Relaxed structures from a DFT study of the ligand transfer F* + B(CH3)3 → CH3* + BF(CH3)2, which hands CH3 to a top Hf atom (originally bonded to 5 F and 3 O) on fluorinated monoclinic HfO2(-111), with 18.3 F per nm²

They can include metastable forms and reference structures, such as a clean host or a free molecule. Learned potentials proposed many of the starting structures, and made any amorphous part.

A molecule (1 B, 3 C and 9 H atoms), relaxed in r2SCAN+rVV10:
13
pbc="F F F"
B 0.006 -0.003 0.008
C 0.87 -1.243 -0.408
H 1.938 -1.054 -0.521
H 0.726 -2.086 0.275
H 0.496 -1.604 -1.375
C -1.515 -0.182 0.345
H -1.801 0.38 1.239
H -2.094 0.277 -0.466
H -1.856 -1.213 0.45
C 0.654 1.422 0.073
H -0.049 2.254 0.134
H 1.264 1.449 0.987
H 1.361 1.603 -0.741

A slab (1 B, 3 C, 48 F, 9 H, 36 Hf and 48 O atoms), relaxed in r2SCAN+rVV10 with the first 48 atoms held:
145
Lattice="11.8704 0 0 -4.9449 11.0328 0 0 0 27.5" pbc="T T F"
F 9.338 1.95 6.002
F 3.736 5.632 6
F -1.868 9.308 6
F 6.496 1.331 6.55
F 0.893 5.012 6.549
F 7.156 8.689 6.55
F 2.478 2.904 6.79
F 8.741 6.584 6.793
F 3.136 10.257 6.793
F -0.059 2.375 6.91
F 6.208 6.051 6.912
F 0.603 9.726 6.913
F 7.902 3.656 7.112
F 2.297 7.333 7.113
F -3.308 11.009 7.113
F 10.588 0.273 7.436
F 4.982 3.952 7.436
F -0.624 7.63 7.437
O 4.238 0.622 7.831
Hf 9.644 2.478 7.787
O -1.368 4.301 7.831
Hf 4.039 6.155 7.787
O 4.898 7.978 7.832
Hf -1.566 9.832 7.786
Hf 6.326 0.195 8.047
Hf 0.721 3.875 8.045
Hf 6.986 7.552 8.046
Hf 3.796 2.488 8.232
Hf -1.809 6.166 8.234
Hf 4.457 9.844 8.233
F 8.348 0.873 8.5
F 2.743 4.551 8.499
F -2.862 8.229 8.502
Hf 0.484 0.349 8.714
Hf 6.749 4.027 8.713
Hf 1.143 7.705 8.713
F 1.806 2.053 8.871
O 5.873 2.157 8.941
F 8.072 5.729 8.873
O 0.267 5.835 8.941
F 2.467 9.407 8.875
O 6.533 9.512 8.942
O -0.677 2.062 9.205
O 5.588 5.74 9.205
O -0.017 9.419 9.206
O 8.494 3.226 9.455
O 2.889 6.904 9.455
O -2.716 10.583 9.456
O 3.81 2.914 10.171
O -1.795 6.591 10.173
O 4.471 10.269 10.172
O 6.601 0.201 10.478
O 0.996 3.879 10.478
O 7.262 7.557 10.48
O 0.212 0.251 10.816
O 6.476 3.929 10.815
O 0.872 7.607 10.816
Hf 5.503 1.972 11.088
Hf -0.102 5.65 11.089
Hf 6.163 9.327 11.09
O 4.211 0.419 11.27
Hf -0.292 2.311 11.295
O -1.394 4.097 11.268
Hf 5.974 5.988 11.298
O 4.871 7.774 11.27
Hf 0.368 9.665 11.298
O 9.631 1.683 11.534
Hf 8.529 3.469 11.511
O 4.027 5.361 11.537
Hf 2.925 7.147 11.514
O -1.579 9.039 11.537
Hf -2.68 10.825 11.514
Hf 8.342 0.131 11.717
Hf 2.737 3.809 11.716
Hf -2.868 7.485 11.72
O 1.76 1.852 11.989
O 8.027 5.528 11.99
O 2.421 9.207 11.99
O 7.242 1.901 12.329
O 1.64 5.581 12.33
O -3.966 9.257 12.334
O 4.431 2.863 12.638
O -1.172 6.542 12.642
O 5.091 10.22 12.639
O -0.264 2.548 13.351
O 6.005 6.229 13.354
O 0.396 9.903 13.355
O 2.654 0.049 13.605
O 8.919 3.72 13.596
O 3.313 7.404 13.607
F 0.171 0.05 13.941
O 2.367 3.62 13.859
F 6.435 3.726 13.937
O -3.238 7.296 13.863
F 0.833 7.403 13.945
O 3.025 10.976 13.861
Hf 1.493 1.755 14.088
Hf 7.758 5.429 14.088
Hf 2.152 9.111 14.088
F 5.496 1.214 14.315
F -0.099 4.89 14.311
F 6.154 8.574 14.316
Hf 4.444 3.284 14.574
Hf -1.158 6.963 14.579
Hf 5.103 10.642 14.576
Hf 7.515 1.898 14.772
Hf 1.916 5.575 14.77
Hf -3.692 9.254 14.766
O 9.605 1.478 14.973
Hf -1.411 3.3 15.018
O 4.005 5.152 14.969
Hf 4.857 6.978 15.035
O -1.604 8.83 14.976
Hf -0.751 10.654 15.038
F 3.252 1.829 15.378
F -2.339 5.487 15.355
F 3.912 9.183 15.379
F 0.339 2.126 15.689
F 6.604 5.799 15.692
F 0.998 9.479 15.694
F 8.306 3.405 15.892
F 2.711 7.066 15.909
F -2.898 10.748 15.905
F 5.775 2.863 16.013
F 0.172 6.533 16.017
F 6.428 10.226 16.017
F 7.358 0.756 16.265
F 1.755 4.429 16.263
F 8.001 8.117 16.258
F 4.513 0.156 16.818
F -1.097 3.818 16.811
F 5.172 7.502 16.819
H 8.368 5.837 17.737
H -1.911 6.554 18.137
C 9.151 5.908 18.495
H 7.706 3.422 18.589
H 9.149 2.395 18.722
C 8.657 3.294 19.109
B 9.634 4.525 19.064
H -0.05 4.926 19.18
H 8.689 6.451 19.332
C -0.833 4.43 19.76
H -0.507 3.414 19.993
H 8.437 3.056 20.158
H -0.885 4.976 20.712

A slab (1 B, 3 C, 48 F, 9 H, 36 Hf and 48 O atoms), relaxed in r2SCAN+rVV10 with the first 48 atoms held:
145
Lattice="11.8704 0 0 -4.9449 11.0328 0 0 0 27.5" pbc="T T F"
F 9.338 1.95 6.002
F 3.736 5.632 6
F -1.868 9.308 6
F 6.496 1.331 6.55
F 0.893 5.012 6.549
F 7.156 8.689 6.55
F 2.478 2.904 6.79
F 8.741 6.584 6.793
F 3.136 10.257 6.793
F -0.059 2.375 6.91
F 6.208 6.051 6.912
F 0.603 9.726 6.913
F 7.902 3.656 7.112
F 2.297 7.333 7.113
F -3.308 11.009 7.113
F 10.588 0.273 7.436
F 4.982 3.952 7.436
F -0.624 7.63 7.437
O 4.238 0.622 7.831
Hf 9.644 2.478 7.787
O -1.368 4.301 7.831
Hf 4.039 6.155 7.787
O 4.898 7.978 7.832
Hf -1.566 9.832 7.786
Hf 6.326 0.195 8.047
Hf 0.721 3.875 8.045
Hf 6.986 7.552 8.046
Hf 3.796 2.488 8.232
Hf -1.809 6.166 8.234
Hf 4.457 9.844 8.233
F 8.348 0.873 8.5
F 2.743 4.551 8.499
F -2.862 8.229 8.502
Hf 0.484 0.349 8.714
Hf 6.749 4.027 8.713
Hf 1.143 7.705 8.713
F 1.806 2.053 8.871
O 5.873 2.157 8.941
F 8.072 5.729 8.873
O 0.267 5.835 8.941
F 2.467 9.407 8.875
O 6.533 9.512 8.942
O -0.677 2.062 9.205
O 5.588 5.74 9.205
O -0.017 9.419 9.206
O 8.494 3.226 9.455
O 2.889 6.904 9.455
O -2.716 10.583 9.456
O 3.81 2.911 10.171
O -1.794 6.592 10.171
O 4.471 10.269 10.173
O 6.602 0.202 10.481
O 0.996 3.879 10.479
O 7.26 7.558 10.477
O 0.211 0.252 10.816
O 6.476 3.927 10.815
O 0.871 7.606 10.816
Hf 5.504 1.972 11.089
Hf -0.102 5.65 11.089
Hf 6.164 9.327 11.089
O 4.212 0.419 11.271
Hf -0.292 2.311 11.297
O -1.395 4.097 11.265
Hf 5.972 5.988 11.296
O 4.871 7.774 11.271
Hf 0.368 9.666 11.299
O 9.632 1.684 11.537
Hf 8.53 3.47 11.513
O 4.024 5.361 11.532
Hf 2.924 7.147 11.513
O -1.579 9.04 11.536
Hf -2.68 10.826 11.514
Hf 8.342 0.129 11.719
Hf 2.738 3.807 11.717
Hf -2.868 7.488 11.715
O 1.76 1.851 11.99
O 8.024 5.53 11.984
O 2.421 9.204 11.989
O 7.246 1.902 12.335
O 1.638 5.579 12.333
O -3.966 9.259 12.33
O 4.434 2.866 12.64
O -1.176 6.541 12.638
O 5.09 10.217 12.641
O -0.26 2.561 13.351
O 5.997 6.22 13.351
O 0.398 9.904 13.354
O 2.652 0.051 13.607
O 8.922 3.736 13.605
O 3.308 7.396 13.608
F 0.169 0.055 13.934
O 2.368 3.62 13.858
F 6.442 3.722 13.945
O -3.241 7.299 13.852
F 0.828 7.403 13.938
O 3.024 10.969 13.859
Hf 1.491 1.757 14.089
Hf 7.755 5.438 14.081
Hf 2.149 9.108 14.09
F 5.494 1.214 14.314
F -0.112 4.897 14.313
F 6.156 8.559 14.303
Hf 4.447 3.283 14.577
Hf -1.164 6.959 14.576
Hf 5.107 10.634 14.574
Hf 7.52 1.891 14.766
Hf 1.914 5.578 14.759
Hf -3.693 9.251 14.766
O 9.609 1.472 14.936
Hf -1.411 3.298 15.028
O 4.004 5.149 14.973
Hf 4.854 6.974 15.036
O -1.602 8.828 14.967
Hf -0.751 10.653 15.037
F 3.249 1.831 15.382
F -2.365 5.51 15.38
F 3.915 9.177 15.378
F 0.326 2.114 15.689
F 6.603 5.797 15.69
F 0.996 9.473 15.694
F 8.336 3.366 15.916
F 2.708 7.064 15.908
F -2.891 10.741 15.908
F 5.779 2.86 16.015
F 0.168 6.543 16.013
F 6.462 10.189 15.995
F 7.351 0.741 16.251
F 1.75 4.431 16.252
F 8.027 8.093 16.251
F 4.512 0.151 16.818
F -1.06 3.875 16.797
F 5.174 7.502 16.819
H 10.452 0.751 17.567
H 9.062 1.748 18.112
H 1.11 2.891 18.232
C 10.028 1.325 18.395
H 1.017 1.147 18.499
C 0.719 2.117 18.904
B -0.828 2.351 19.022
H 9.814 0.58 19.175
H 9.536 3.929 19.551
H 1.234 2.279 19.855
C -1.365 3.549 19.878
H -0.661 4.381 19.959
H 10.359 3.175 20.902

A slab (1 B, 3 C, 48 F, 9 H, 36 Hf and 48 O atoms), relaxed in r2SCAN+rVV10 with the first 48 atoms held:
145
Lattice="11.8704 0 0 -4.9449 11.0328 0 0 0 27.5" pbc="T T F"
F 9.338 1.95 6.002
F 3.736 5.632 6
F -1.868 9.308 6
F 6.496 1.331 6.55
F 0.893 5.012 6.549
F 7.156 8.689 6.55
F 2.478 2.904 6.79
F 8.741 6.584 6.793
F 3.136 10.257 6.793
F -0.059 2.375 6.91
F 6.208 6.051 6.912
F 0.603 9.726 6.913
F 7.902 3.656 7.112
F 2.297 7.333 7.113
F -3.308 11.009 7.113
F 10.588 0.273 7.436
F 4.982 3.952 7.436
F -0.624 7.63 7.437
O 4.238 0.622 7.831
Hf 9.644 2.478 7.787
O -1.368 4.301 7.831
Hf 4.039 6.155 7.787
O 4.898 7.978 7.832
Hf -1.566 9.832 7.786
Hf 6.326 0.195 8.047
Hf 0.721 3.875 8.045
Hf 6.986 7.552 8.046
Hf 3.796 2.488 8.232
Hf -1.809 6.166 8.234
Hf 4.457 9.844 8.233
F 8.348 0.873 8.5
F 2.743 4.551 8.499
F -2.862 8.229 8.502
Hf 0.484 0.349 8.714
Hf 6.749 4.027 8.713
Hf 1.143 7.705 8.713
F 1.806 2.053 8.871
O 5.873 2.157 8.941
F 8.072 5.729 8.873
O 0.267 5.835 8.941
F 2.467 9.407 8.875
O 6.533 9.512 8.942
O -0.677 2.062 9.205
O 5.588 5.74 9.205
O -0.017 9.419 9.206
O 8.494 3.226 9.455
O 2.889 6.904 9.455
O -2.716 10.583 9.456
O 3.81 2.912 10.171
O -1.794 6.591 10.171
O 4.471 10.268 10.173
O 6.602 0.202 10.481
O 0.995 3.879 10.479
O 7.261 7.558 10.479
O 0.211 0.251 10.816
O 6.477 3.927 10.816
O 0.871 7.606 10.815
Hf 5.503 1.972 11.089
Hf -0.102 5.649 11.089
Hf 6.163 9.327 11.09
O 4.212 0.419 11.271
Hf -0.293 2.311 11.298
O -1.395 4.097 11.268
Hf 5.973 5.988 11.295
O 4.871 7.774 11.27
Hf 0.368 9.666 11.299
O 9.63 1.683 11.536
Hf 8.531 3.47 11.513
O 4.025 5.361 11.533
Hf 2.924 7.147 11.513
O -1.579 9.039 11.536
Hf -2.68 10.825 11.514
Hf 8.343 0.129 11.718
Hf 2.737 3.808 11.716
Hf -2.867 7.486 11.715
O 1.761 1.851 11.989
O 8.025 5.529 11.985
O 2.42 9.205 11.989
O 7.245 1.901 12.336
O 1.638 5.58 12.331
O -3.966 9.259 12.332
O 4.431 2.865 12.638
O -1.174 6.541 12.638
O 5.091 10.218 12.641
O -0.262 2.554 13.353
O 6 6.224 13.351
O 0.397 9.904 13.354
O 2.649 0.047 13.607
O 8.916 3.729 13.607
O 3.309 7.4 13.605
F 0.168 0.052 13.941
O 2.365 3.62 13.859
F 6.438 3.726 13.94
O -3.239 7.298 13.854
F 0.83 7.402 13.941
O 3.024 10.97 13.858
Hf 1.49 1.757 14.086
Hf 7.757 5.436 14.083
Hf 2.149 9.108 14.089
F 5.491 1.217 14.311
F -0.111 4.893 14.315
F 6.158 8.563 14.304
Hf 4.444 3.283 14.575
Hf -1.162 6.96 14.576
Hf 5.104 10.636 14.577
Hf 7.522 1.899 14.75
Hf 1.913 5.575 14.769
Hf -3.691 9.253 14.761
O 9.607 1.473 14.945
Hf -1.411 3.299 15.041
O 4.003 5.151 14.969
Hf 4.856 6.975 15.029
O -1.601 8.829 14.968
Hf -0.751 10.654 15.036
F 3.249 1.827 15.378
F -2.361 5.507 15.378
F 3.916 9.174 15.374
F 0.336 2.122 15.693
F 6.604 5.793 15.689
F 0.997 9.477 15.695
F 8.329 3.371 15.913
F 2.71 7.065 15.909
F -2.897 10.74 15.909
F 5.773 2.867 16.013
F 0.169 6.54 16.014
F 6.446 10.193 16.004
F 7.337 0.753 16.241
F 1.754 4.428 16.26
F 8.021 8.098 16.251
F 4.506 0.151 16.819
F -1.073 3.861 16.809
F 5.185 7.497 16.812
H 9.36 1.268 17.757
H 11.148 1.17 17.896
H 3.091 9.999 17.973
C 10.195 0.894 18.355
H 6.714 8.952 18.496
H 3.836 8.592 18.783
C 3.776 9.68 18.763
B 5.161 10.415 18.774
H 10.166 1.469 19.292
C 6.434 9.664 19.285
H -4.567 10.293 19.486
H 3.278 9.983 19.698
H 6.23 9.04 20.16

A slab (1 C, 47 F, 3 H, 36 Hf and 48 O atoms), relaxed in r2SCAN+rVV10 with the first 48 atoms held:
135
Lattice="11.8704 0 0 -4.9449 11.0328 0 0 0 27.5" pbc="T T F"
F 9.338 1.95 6.002
F 3.736 5.632 6
F -1.868 9.308 6
F 6.496 1.331 6.55
F 0.893 5.012 6.549
F 7.156 8.689 6.55
F 2.478 2.904 6.79
F 8.741 6.584 6.793
F 3.136 10.257 6.793
F -0.059 2.375 6.91
F 6.208 6.051 6.912
F 0.603 9.726 6.913
F 7.902 3.656 7.112
F 2.297 7.333 7.113
F -3.308 11.009 7.113
F 10.588 0.273 7.436
F 4.982 3.952 7.436
F -0.624 7.63 7.437
O 4.238 0.622 7.831
Hf 9.644 2.478 7.787
O -1.368 4.301 7.831
Hf 4.039 6.155 7.787
O 4.898 7.978 7.832
Hf -1.566 9.832 7.786
Hf 6.326 0.195 8.047
Hf 0.721 3.875 8.045
Hf 6.986 7.552 8.046
Hf 3.796 2.488 8.232
Hf -1.809 6.166 8.234
Hf 4.457 9.844 8.233
F 8.348 0.873 8.5
F 2.743 4.551 8.499
F -2.862 8.229 8.502
Hf 0.484 0.349 8.714
Hf 6.749 4.027 8.713
Hf 1.143 7.705 8.713
F 1.806 2.053 8.871
O 5.873 2.157 8.941
F 8.072 5.729 8.873
O 0.267 5.835 8.941
F 2.467 9.407 8.875
O 6.533 9.512 8.942
O -0.677 2.062 9.205
O 5.588 5.74 9.205
O -0.017 9.419 9.206
O 8.494 3.226 9.455
O 2.889 6.904 9.455
O -2.716 10.583 9.456
O 3.812 2.916 10.169
O -1.795 6.59 10.173
O 4.472 10.268 10.172
O 6.602 0.202 10.479
O 0.995 3.881 10.48
O 7.262 7.558 10.481
O 0.212 0.249 10.818
O 6.477 3.93 10.817
O 0.871 7.606 10.816
Hf 5.502 1.972 11.089
Hf -0.102 5.649 11.089
Hf 6.165 9.328 11.091
O 4.211 0.417 11.267
Hf -0.292 2.311 11.302
O -1.395 4.098 11.275
Hf 5.973 5.99 11.298
O 4.87 7.776 11.268
Hf 0.368 9.666 11.298
O 9.629 1.685 11.536
Hf 8.529 3.472 11.516
O 4.026 5.363 11.538
Hf 2.925 7.149 11.511
O -1.578 9.036 11.538
Hf -2.679 10.824 11.513
Hf 8.344 0.13 11.715
Hf 2.739 3.806 11.713
Hf -2.867 7.482 11.72
O 1.771 1.849 11.98
O 8.026 5.533 11.99
O 2.421 9.206 11.989
O 7.239 1.902 12.335
O 1.637 5.582 12.338
O -3.966 9.254 12.339
O 4.426 2.858 12.636
O -1.171 6.536 12.643
O 5.094 10.219 12.64
O -0.249 2.544 13.346
O 6.006 6.242 13.353
O 0.397 9.909 13.353
O 2.646 0.042 13.607
O 8.88 3.719 13.608
O 3.303 7.398 13.606
O 2.367 3.625 13.856
F 6.412 3.739 13.935
O -3.233 7.293 13.869
F 0.827 7.409 13.947
O 3.026 10.977 13.853
F 0.17 0.051 13.951
Hf 1.487 1.762 14.079
Hf 7.748 5.433 14.09
Hf 2.15 9.118 14.088
F 5.494 1.221 14.316
F -0.099 4.886 14.343
F 6.161 8.581 14.327
Hf 4.433 3.289 14.574
Hf -1.161 6.967 14.577
Hf 5.1 10.656 14.576
Hf 7.52 1.918 14.732
Hf 1.93 5.592 14.735
Hf -3.685 9.262 14.757
O 9.603 1.495 14.949
O 4.011 5.166 14.951
Hf 4.857 6.992 15.038
O -1.599 8.836 14.968
Hf -0.751 10.664 15.038
Hf -1.423 3.318 15.064
F 3.247 1.824 15.376
F -2.335 5.483 15.375
F 3.915 9.185 15.371
F 0.357 2.168 15.693
F 6.603 5.818 15.697
F 1.002 9.494 15.693
F 8.268 3.417 15.892
F 2.703 7.078 15.901
F -2.903 10.746 15.91
F 5.744 2.877 16.019
F 0.149 6.553 16.029
F 6.41 10.243 16.028
F 7.363 0.782 16.239
F 1.795 4.465 16.254
F 8.014 8.126 16.259
F 4.497 0.141 16.828
F 5.155 7.502 16.829
C -1.184 3.68 17.212
H -0.175 4 17.484
H -1.911 4.37 17.644
H 10.532 2.705 17.696

A molecule (1 B, 2 C, 1 F and 6 H atoms), relaxed in r2SCAN+rVV10:
10
pbc="F F F"
F -0.078 -1.196 -1.465
B -0.023 -0.35 -0.429
C 1.157 -0.523 0.579
H 2.029 -1.009 0.14
H 1.456 0.413 1.051
H 0.809 -1.172 1.393
C -1.143 0.732 -0.323
H -1.357 1.026 0.705
H -0.782 1.638 -0.827
H -2.068 0.442 -0.823

A molecule (1 B, 2 C, 1 F and 6 H atoms), relaxed in r2SCAN+rVV10:
10
pbc="F F F"
F -0.804 0.098 -1.711
B -0.235 0.032 -0.5
C 0.462 -1.309 -0.11
H -0.292 -1.956 0.356
H 0.847 -1.854 -0.973
H 1.254 -1.185 0.629
C -0.322 1.297 0.409
H 0.614 1.858 0.295
H -1.134 1.971 0.136
H -0.391 1.05 1.47

A molecule (1 B, 2 C, 1 F and 6 H atoms), relaxed in r2SCAN+rVV10:
10
pbc="F F F"
B -0.226 0.032 -0.502
F -0.774 0.104 -1.722
C 0.466 -1.31 -0.106
H -0.296 -1.956 0.348
H 0.861 -1.853 -0.966
H 1.248 -1.188 0.643
C -0.33 1.294 0.41
H 0.587 1.882 0.276
H -1.164 1.946 0.148
H -0.374 1.05 1.472
